Relaxed structures: R-3m NaLuS2(0001) on I-42m Ag2BaGeS4(100)

4 cells of NaLuS2(0001) on 1 of Ag2BaGeS4(100), with [1-100] along [010]; the film is strained by +3.5% and +1.8% in the plane and −1.8% along its normal. The learned potential PET-MAD placed the film on the substrate, for up to three pairs of terminations. DFT then relaxed up to 6 Å on each side of the interface, with the rest of the substrate held and the rest of the film rigid, and the same atoms of each slab alone.

The interface (14 Ag, 7 Ba, 7 Ge, 12 Lu, 12 Na and 52 S atoms), relaxed in r2SCAN+rVV10:
104
Lattice="6.8125 0 0 0 8.0011 0 0 0 57.6" pbc="T T F"
S 1.235 2.613 7.108
S 5.571 5.387 7.109
Ge 6.81 4.001 8.299
Ag 3.254 2.575 8.506
Ag 3.553 5.416 8.507
Ba 0.004 7.997 8.54
S 5.453 2.768 9.635
S 1.356 5.232 9.634
S 2.095 1.252 10.609
S 4.718 6.751 10.609
Ag 6.772 1.869 11.834
Ag 0.035 6.132 11.836
Ge 3.406 0.001 11.88
Ba 3.408 4.003 11.924
S 4.7 1.251 13.179
S 2.113 6.75 13.179
S 1.293 2.75 13.998
S 5.519 5.252 13.998
Ba 0 0 15.292
Ag 3.406 2 15.292
Ge 0 4.001 15.292
Ag 3.406 6.001 15.292
S 5.519 2.75 16.585
S 1.293 5.252 16.585
S 2.113 1.251 17.405
S 4.7 6.75 17.405
Ge 3.406 0 18.698
Ag 0 2 18.698
Ba 3.406 4.001 18.698
Ag 0 6.001 18.698
S 4.7 1.251 19.991
S 2.113 6.75 19.991
S 1.293 2.75 20.811
S 5.519 5.252 20.811
Ba 0 0 22.104
Ag 3.406 2 22.104
Ge 0 4.001 22.104
Ag 3.406 6.001 22.104
S 5.519 2.75 23.398
S 1.293 5.252 23.398
S 2.113 1.251 24.217
S 4.7 6.75 24.217
Ba 3.396 3.997 25.473
Ge 3.395 7.991 25.528
Ag 0.03 1.616 25.56
Ag 6.791 6.387 25.55
S 4.727 1.219 26.813
S 2.074 6.777 26.831
S 1.308 2.633 27.836
S 5.487 5.299 27.783
Ag 3.554 2.513 28.838
Ag 3.29 5.398 28.863
Ge 6.783 3.977 29.09
Ba 6.695 7.997 29.226
S 5.474 2.713 30.346
S 1.303 5.315 30.27
Na 2.878 3.446 31.867
Na 2.869 7.296 31.986
S 3.995 1.359 33.281
S 4.022 5.374 33.343
S 0.583 7.408 33.3
S 0.624 3.369 33.392
Lu 5.175 3.369 34.745
Lu 1.706 1.387 34.779
Lu 1.706 5.366 34.785
Lu 5.156 7.38 34.759
S 6.245 1.368 36.212
S 2.887 3.375 36.205
S 6.254 5.383 36.206
S 2.865 7.379 36.199
Na 3.992 1.376 37.988
Na 0.586 3.376 37.988
Na 3.992 5.376 37.988
Na 0.586 7.377 37.988
S 1.726 1.376 39.76
S 5.132 3.376 39.76
S 1.726 5.376 39.76
S 5.132 7.377 39.76
Lu 6.264 1.375 41.197
Lu 2.858 3.376 41.197
Lu 6.264 5.376 41.197
Lu 2.858 7.376 41.197
S 3.987 1.375 42.633
S 0.581 3.375 42.633
S 3.987 5.375 42.633
S 0.581 7.376 42.633
Na 1.721 1.376 44.406
Na 5.128 3.376 44.406
Na 1.721 5.376 44.406
Na 5.128 7.377 44.406
S 6.281 1.375 46.168
S 2.836 3.376 46.172
S 6.281 5.376 46.168
S 2.836 7.377 46.172
Lu 4.009 1.374 47.591
Lu 0.553 3.371 47.634
Lu 4.009 5.375 47.591
Lu 0.553 7.372 47.634
S 5.107 3.375 49.039
S 5.107 7.376 49.039
S 1.721 1.375 49.091
S 1.721 5.375 49.091
Na 2.859 3.375 50.424
Na 2.859 7.375 50.424

The strained slab of R-3m NaLuS2(0001) alone (12 Lu, 12 Na and 24 S atoms), relaxed in r2SCAN+rVV10:
48
Lattice="6.8125 0 0 0 8.0011 0 0 0 32" pbc="T T F"
Na 2.832 3.368 6.765
Na 2.831 7.369 6.765
S 3.975 1.367 8.109
S 3.975 5.368 8.109
S 0.584 3.367 8.163
S 0.584 7.368 8.163
Lu 1.68 1.366 9.595
Lu 5.143 3.366 9.554
Lu 1.68 5.367 9.594
Lu 5.143 7.366 9.553
S 6.221 1.367 11.011
S 2.858 3.367 11.009
S 6.221 5.367 11.011
S 2.858 7.368 11.009
Na 3.97 1.367 12.789
Na 0.563 3.368 12.789
Na 3.97 5.368 12.789
Na 0.563 7.368 12.789
S 1.703 1.367 14.561
S 5.109 3.367 14.561
S 1.703 5.368 14.561
S 5.109 7.368 14.561
Lu 6.241 1.367 15.998
Lu 2.835 3.367 15.998
Lu 6.241 5.367 15.998
Lu 2.835 7.368 15.998
S 3.965 1.366 17.434
S 0.558 3.367 17.434
S 3.965 5.367 17.434
S 0.558 7.367 17.434
Na 1.699 1.367 19.206
Na 5.105 3.368 19.206
Na 1.699 5.368 19.206
Na 5.105 7.368 19.206
S 6.258 1.367 20.969
S 2.814 3.368 20.973
S 6.258 5.367 20.969
S 2.814 7.368 20.973
Lu 3.987 1.365 22.392
Lu 0.53 3.363 22.435
Lu 3.987 5.366 22.392
Lu 0.53 7.363 22.435
S 5.084 3.367 23.84
S 5.084 7.367 23.84
S 1.699 1.366 23.892
S 1.699 5.367 23.892
Na 2.837 3.366 25.225
Na 2.837 7.367 25.225
